Relaxed structures from a DFT study of CH2NC adsorbed on Co/Si-terminated CoSi(100)

They can include metastable forms and reference structures, such as a clean host or a free molecule. Learned potentials proposed many of the starting structures, and made any amorphous part.

A slab (C2Co48H2NSi48), relaxed in rev-vdW-DF2 with the first 48 atoms held:
101
Lattice="12.4992 0 0 -3.1248 9.3744 0 0 0 22.5" pbc="T T F"
Co 0 2.219 6
Co 6.25 2.219 6
Co 3.125 5.344 6
Co 9.374 5.344 6
Co 0 8.469 6
Co 6.25 8.469 6
Si 0.983 0 6.055
Si 7.232 0 6.055
Si 4.107 3.125 6.055
Si 10.357 3.125 6.055
Si 0.983 6.25 6.055
Si 7.232 6.25 6.055
Si 4.687 0.58 6.874
Si 10.937 0.58 6.874
Co 2.468 1.562 6.929
Co 8.718 1.562 6.929
Si 1.562 3.704 6.874
Si 7.812 3.704 6.874
Co -0.657 4.687 6.929
Co 5.593 4.687 6.929
Si -1.562 6.829 6.874
Si 4.687 6.829 6.874
Co 2.468 7.812 6.929
Co 8.718 7.812 6.929
Co 4.687 2.468 8.21
Co 10.937 2.468 8.21
Co 1.562 5.593 8.21
Co 7.812 5.593 8.21
Co -1.562 8.718 8.21
Co 4.687 8.718 8.21
Si 0.58 1.562 8.264
Si 6.829 1.562 8.264
Si 3.704 4.687 8.264
Si 9.954 4.687 8.264
Si 0.58 7.812 8.264
Si 6.829 7.812 8.264
Co 5.344 0 9.139
Co 11.594 0 9.139
Si 3.125 0.983 9.084
Si 9.374 0.983 9.084
Co 2.219 3.125 9.139
Co 8.469 3.125 9.139
Si 0 4.107 9.084
Si 6.25 4.107 9.084
Co -0.906 6.25 9.139
Co 5.344 6.25 9.139
Si 3.125 7.232 9.084
Si 9.374 7.232 9.084
Co 0.006 2.218 10.409
Co 6.261 2.213 10.428
Co 3.139 5.339 10.43
Co 9.382 5.354 10.431
Co 0.029 8.471 10.419
Co 6.26 8.465 10.422
Si 4.104 3.116 10.504
Si 10.351 3.132 10.478
Si 0.989 6.249 10.492
Si 7.229 6.254 10.507
Si -2.132 9.372 10.471
Si 4.11 9.367 10.501
Si 4.706 0.559 11.308
Si 10.939 0.569 11.306
Co 2.497 1.524 11.347
Co 8.73 1.532 11.315
Si 1.58 3.707 11.302
Si 7.814 3.691 11.307
Co -0.642 4.665 11.3
Co 5.604 4.654 11.318
Si -1.548 6.81 11.298
Si 4.702 6.816 11.306
Co 2.497 7.779 11.316
Co 8.713 7.819 11.351
Co 4.713 2.46 12.623
Co 10.958 2.493 12.578
Co 1.597 5.632 12.615
Co 7.853 5.603 12.625
Co -1.504 8.705 12.552
Co 4.764 8.736 12.628
Si 0.569 1.576 12.676
Si 6.851 1.543 12.847
Si 9.982 4.663 12.844
Si 3.72 4.653 12.875
Si 0.603 7.809 12.865
Si 6.887 7.795 12.91
Co 2.165 3.075 13.413
Co 8.464 3.06 13.418
Co -0.917 6.194 13.416
Co 5.342 6.192 13.402
Co 2.235 9.308 13.406
Si 9.491 0.949 13.476
Si 0.074 4.07 13.453
Si 6.332 4.051 13.469
Si 3.235 7.185 13.465
Si 9.476 7.174 13.472
Co 8.574 9.318 13.527
Si 3.224 0.907 13.58
C 0.19 0.398 14.966
C 2.373 1.453 15.317
H 2.174 2.577 15.329
N 1.144 0.779 15.597
H 3.114 1.313 16.119

A slab (C2Co48H2NSi48), relaxed in rev-vdW-DF2 with the first 48 atoms held:
101
Lattice="12.4992 0 0 -3.1248 9.3744 0 0 0 22.5" pbc="T T F"
Co 0 2.219 6
Co 6.25 2.219 6
Co 3.125 5.344 6
Co 9.374 5.344 6
Co 0 8.469 6
Co 6.25 8.469 6
Si 0.983 0 6.055
Si 7.232 0 6.055
Si 4.107 3.125 6.055
Si 10.357 3.125 6.055
Si 0.983 6.25 6.055
Si 7.232 6.25 6.055
Si 4.687 0.58 6.874
Si 10.937 0.58 6.874
Co 2.468 1.562 6.929
Co 8.718 1.562 6.929
Si 1.562 3.704 6.874
Si 7.812 3.704 6.874
Co -0.657 4.687 6.929
Co 5.593 4.687 6.929
Si -1.562 6.829 6.874
Si 4.687 6.829 6.874
Co 2.468 7.812 6.929
Co 8.718 7.812 6.929
Co 4.687 2.468 8.21
Co 10.937 2.468 8.21
Co 1.562 5.593 8.21
Co 7.812 5.593 8.21
Co -1.562 8.718 8.21
Co 4.687 8.718 8.21
Si 0.58 1.562 8.264
Si 6.829 1.562 8.264
Si 3.704 4.687 8.264
Si 9.954 4.687 8.264
Si 0.58 7.812 8.264
Si 6.829 7.812 8.264
Co 5.344 0 9.139
Co 11.594 0 9.139
Si 3.125 0.983 9.084
Si 9.374 0.983 9.084
Co 2.219 3.125 9.139
Co 8.469 3.125 9.139
Si 0 4.107 9.084
Si 6.25 4.107 9.084
Co -0.906 6.25 9.139
Co 5.344 6.25 9.139
Si 3.125 7.232 9.084
Si 9.374 7.232 9.084
Co 0.027 2.223 10.417
Co 6.261 2.217 10.421
Co 3.132 5.338 10.431
Co 9.386 5.341 10.417
Co 0.014 8.467 10.428
Co 6.257 8.476 10.429
Si 0.987 0.006 10.492
Si 7.23 0.002 10.505
Si 4.108 3.121 10.501
Si 10.365 3.129 10.475
Si 0.978 6.235 10.514
Si 7.23 6.252 10.481
Si 4.703 0.57 11.304
Si 10.95 0.561 11.291
Co 2.496 1.534 11.313
Co 8.713 1.565 11.343
Si 1.57 3.687 11.317
Si 7.822 3.695 11.31
Co -0.628 4.647 11.341
Co 5.609 4.657 11.315
Si -1.555 6.839 11.28
Si 4.691 6.814 11.306
Co 2.481 7.776 11.318
Co 8.73 7.79 11.297
Co 10.99 2.455 12.545
Co 4.767 2.49 12.625
Co 1.585 5.579 12.646
Co 7.845 5.613 12.585
Co 4.728 8.723 12.623
Co -1.522 8.767 12.612
Si 9.969 4.695 12.739
Si 3.73 4.668 12.845
Si 6.862 7.784 12.844
Si 6.887 1.546 12.895
Si 0.597 1.58 12.858
Si 0.61 7.797 12.864
Co -0.941 6.237 13.345
Co 2.242 3.06 13.403
Co 5.343 6.184 13.417
Si 9.463 7.196 13.446
Co 2.225 9.322 13.4
Co 8.46 9.321 13.404
Si 3.239 0.943 13.463
Si 9.476 0.913 13.458
Co 8.565 3.053 13.526
Si 6.372 4.074 13.477
Si 3.208 7.174 13.471
Si 0.078 4.051 13.658
C 9.577 3.37 14.995
C -0.561 3.909 15.563
N 10.544 3.622 15.655
H 0.017 3.094 16.032
H -0.326 4.84 16.105

A slab (C2Co48H2NSi48), relaxed in rev-vdW-DF2 with the first 48 atoms held:
101
Lattice="12.4992 0 0 -3.1248 9.3744 0 0 0 22.5" pbc="T T F"
Co 0 2.219 6
Co 6.25 2.219 6
Co 3.125 5.344 6
Co 9.374 5.344 6
Co 0 8.469 6
Co 6.25 8.469 6
Si 0.983 0 6.055
Si 7.232 0 6.055
Si 4.107 3.125 6.055
Si 10.357 3.125 6.055
Si 0.983 6.25 6.055
Si 7.232 6.25 6.055
Si 4.687 0.58 6.874
Si 10.937 0.58 6.874
Co 2.468 1.562 6.929
Co 8.718 1.562 6.929
Si 1.562 3.704 6.874
Si 7.812 3.704 6.874
Co -0.657 4.687 6.929
Co 5.593 4.687 6.929
Si -1.562 6.829 6.874
Si 4.687 6.829 6.874
Co 2.468 7.812 6.929
Co 8.718 7.812 6.929
Co 4.687 2.468 8.21
Co 10.937 2.468 8.21
Co 1.562 5.593 8.21
Co 7.812 5.593 8.21
Co -1.562 8.718 8.21
Co 4.687 8.718 8.21
Si 0.58 1.562 8.264
Si 6.829 1.562 8.264
Si 3.704 4.687 8.264
Si 9.954 4.687 8.264
Si 0.58 7.812 8.264
Si 6.829 7.812 8.264
Co 5.344 0 9.139
Co 11.594 0 9.139
Si 3.125 0.983 9.084
Si 9.374 0.983 9.084
Co 2.219 3.125 9.139
Co 8.469 3.125 9.139
Si 0 4.107 9.084
Si 6.25 4.107 9.084
Co -0.906 6.25 9.139
Co 5.344 6.25 9.139
Si 3.125 7.232 9.084
Si 9.374 7.232 9.084
Co 0.016 2.216 10.417
Co 6.262 2.213 10.431
Co 3.139 5.336 10.427
Co 9.383 5.358 10.433
Co 0.023 8.467 10.418
Co 6.26 8.462 10.424
Si 4.112 3.124 10.493
Si 10.355 3.13 10.477
Si 0.989 6.242 10.489
Si 7.231 6.256 10.51
Si -2.135 9.37 10.472
Si 4.111 9.365 10.501
Si 4.704 0.566 11.302
Si 10.939 0.568 11.312
Co 8.733 1.533 11.31
Co 2.494 1.556 11.303
Si 1.586 3.692 11.318
Si 7.817 3.694 11.307
Co -0.644 4.668 11.293
Co 5.603 4.653 11.324
Si -1.552 6.817 11.306
Si 4.697 6.81 11.31
Co 2.492 7.775 11.314
Co 8.716 7.822 11.365
Co 4.722 2.482 12.623
Co 10.975 2.494 12.578
Co 1.597 5.584 12.613
Co 7.855 5.608 12.626
Co -1.503 8.732 12.57
Co 4.753 8.731 12.628
Si 0.596 1.541 12.703
Si 6.857 1.54 12.847
Si 9.983 4.673 12.842
Si 0.616 7.781 12.836
Si 3.694 4.608 12.877
Si 6.872 7.787 12.904
Co 8.47 3.063 13.417
Si 0.056 4.064 13.438
Co -0.91 6.199 13.421
Co 5.322 6.178 13.41
Co 2.219 9.309 13.403
Si 3.224 0.905 13.453
Si 9.478 0.953 13.469
Si 6.346 4.056 13.474
Si 3.22 7.175 13.467
Si 9.485 7.194 13.499
Co 8.536 9.321 13.545
Co 2.141 2.95 13.611
C -0.131 0.688 15.064
N 0.604 1.427 15.643
C 1.591 2.437 15.586
H 2.501 2.105 16.109
H 1.224 3.349 16.081

A slab (C2Co48H2NSi48), relaxed in rev-vdW-DF2 with the first 48 atoms held:
101
Lattice="12.4992 0 0 -3.1248 9.3744 0 0 0 22.5" pbc="T T F"
Co 0 2.219 6
Co 6.25 2.219 6
Co 3.125 5.344 6
Co 9.374 5.344 6
Co 0 8.469 6
Co 6.25 8.469 6
Si 0.983 0 6.055
Si 7.232 0 6.055
Si 4.107 3.125 6.055
Si 10.357 3.125 6.055
Si 0.983 6.25 6.055
Si 7.232 6.25 6.055
Si 4.687 0.58 6.874
Si 10.937 0.58 6.874
Co 2.468 1.562 6.929
Co 8.718 1.562 6.929
Si 1.562 3.704 6.874
Si 7.812 3.704 6.874
Co -0.657 4.687 6.929
Co 5.593 4.687 6.929
Si -1.562 6.829 6.874
Si 4.687 6.829 6.874
Co 2.468 7.812 6.929
Co 8.718 7.812 6.929
Co 4.687 2.468 8.21
Co 10.937 2.468 8.21
Co 1.562 5.593 8.21
Co 7.812 5.593 8.21
Co -1.562 8.718 8.21
Co 4.687 8.718 8.21
Si 0.58 1.562 8.264
Si 6.829 1.562 8.264
Si 3.704 4.687 8.264
Si 9.954 4.687 8.264
Si 0.58 7.812 8.264
Si 6.829 7.812 8.264
Co 5.344 0 9.139
Co 11.594 0 9.139
Si 3.125 0.983 9.084
Si 9.374 0.983 9.084
Co 2.219 3.125 9.139
Co 8.469 3.125 9.139
Si 0 4.107 9.084
Si 6.25 4.107 9.084
Co -0.906 6.25 9.139
Co 5.344 6.25 9.139
Si 3.125 7.232 9.084
Si 9.374 7.232 9.084
Co 0.029 2.222 10.419
Co 6.26 2.215 10.421
Co 3.136 5.338 10.428
Co 9.381 5.342 10.409
Co 0.015 8.464 10.43
Co 6.257 8.479 10.431
Si 0.989 0 10.492
Si 7.229 0.004 10.507
Si 4.11 3.117 10.501
Si 10.367 3.122 10.471
Si 0.98 6.241 10.505
Si 7.227 6.257 10.478
Si 4.702 0.567 11.306
Si 10.951 0.56 11.297
Co 2.497 1.529 11.315
Si 1.581 3.684 11.308
Si 7.814 3.694 11.306
Co -0.628 4.649 11.347
Co 5.606 4.657 11.315
Si -1.544 6.831 11.302
Si 4.689 6.815 11.307
Co 2.48 7.778 11.318
Co 8.732 7.79 11.3
Co 8.713 1.569 11.351
Co 4.764 2.486 12.628
Co 10.995 2.455 12.552
Co 1.588 5.584 12.623
Co 7.833 5.617 12.578
Co 4.728 8.727 12.625
Co -1.528 8.757 12.615
Si 9.944 4.701 12.676
Si 3.727 4.668 12.847
Si 6.857 7.788 12.844
Si 6.887 1.546 12.909
Si 0.602 1.559 12.865
Si 0.595 7.778 12.875
Co 2.235 3.058 13.406
Co -0.959 6.2 13.412
Co 5.339 6.185 13.418
Co 2.217 9.317 13.402
Co 8.457 9.318 13.416
Si 3.235 0.935 13.465
Si 9.476 0.924 13.472
Co 8.573 3.068 13.527
Si 6.366 4.073 13.476
Si 3.207 7.175 13.469
Si 9.449 7.194 13.453
Si 0.099 4.031 13.58
C 9.564 3.52 14.966
C -0.749 4.571 15.32
H -0.946 5.695 15.335
N 10.519 3.9 15.598
H -0.009 4.425 16.121

A slab (C2Co48H2NSi48), relaxed in rev-vdW-DF2 with the first 48 atoms held:
101
Lattice="12.4992 0 0 -3.1248 9.3744 0 0 0 22.5" pbc="T T F"
Co 0 2.219 6
Co 6.25 2.219 6
Co 3.125 5.344 6
Co 9.374 5.344 6
Co 0 8.469 6
Co 6.25 8.469 6
Si 0.983 0 6.055
Si 7.232 0 6.055
Si 4.107 3.125 6.055
Si 10.357 3.125 6.055
Si 0.983 6.25 6.055
Si 7.232 6.25 6.055
Si 4.687 0.58 6.874
Si 10.937 0.58 6.874
Co 2.468 1.562 6.929
Co 8.718 1.562 6.929
Si 1.562 3.704 6.874
Si 7.812 3.704 6.874
Co -0.657 4.687 6.929
Co 5.593 4.687 6.929
Si -1.562 6.829 6.874
Si 4.687 6.829 6.874
Co 2.468 7.812 6.929
Co 8.718 7.812 6.929
Co 4.687 2.468 8.21
Co 10.937 2.468 8.21
Co 1.562 5.593 8.21
Co 7.812 5.593 8.21
Co -1.562 8.718 8.21
Co 4.687 8.718 8.21
Si 0.58 1.562 8.264
Si 6.829 1.562 8.264
Si 3.704 4.687 8.264
Si 9.954 4.687 8.264
Si 0.58 7.812 8.264
Si 6.829 7.812 8.264
Co 5.344 0 9.139
Co 11.594 0 9.139
Si 3.125 0.983 9.084
Si 9.374 0.983 9.084
Co 2.219 3.125 9.139
Co 8.469 3.125 9.139
Si 0 4.107 9.084
Si 6.25 4.107 9.084
Co -0.906 6.25 9.139
Co 5.344 6.25 9.139
Si 3.125 7.232 9.084
Si 9.374 7.232 9.084
Co 0.012 2.217 10.421
Co 6.272 2.219 10.423
Co 3.135 5.335 10.414
Co 9.388 5.338 10.43
Co 0.007 8.481 10.43
Co 6.265 8.462 10.427
Si 0.98 0.008 10.504
Si 4.114 3.116 10.475
Si 10.362 3.117 10.501
Si 0.98 6.251 10.479
Si 7.235 6.252 10.495
Si 4.114 9.367 10.491
Si 4.69 0.571 11.309
Si 10.949 0.563 11.309
Co 8.744 1.523 11.315
Co 2.47 1.566 11.348
Si 1.565 3.687 11.323
Si 7.836 3.689 11.298
Co -0.635 4.66 11.317
Co 5.617 4.678 11.314
Si -1.559 6.818 11.306
Si 4.705 6.81 11.32
Co 2.475 7.796 11.286
Co 8.728 7.781 11.321
Co 4.743 2.485 12.586
Co 11.007 2.484 12.623
Co 1.607 5.63 12.592
Co 7.848 5.604 12.619
Co -1.522 8.734 12.615
Co 4.725 8.7 12.612
Si 3.701 4.633 12.697
Si 6.871 1.52 12.836
Si 0.6 7.811 12.839
Si 0.636 1.55 12.905
Si 9.984 4.667 12.852
Si 6.835 7.744 12.898
Co 8.478 3.053 13.4
Si 6.367 4.011 13.445
Co -0.907 6.195 13.416
Si 3.164 7.209 13.436
Co 2.207 9.328 13.42
Co 8.46 9.314 13.406
Si 9.48 0.924 13.47
Si 3.226 0.964 13.503
Si 0.113 4.083 13.473
Si 9.468 7.189 13.477
Co 2.255 3.068 13.573
Co 5.27 6.074 13.576
C 4.502 5.315 15.062
C 2.671 3.642 15.549
N 3.713 4.582 15.582
H 1.769 4.07 16.008
H 2.959 2.735 16.098
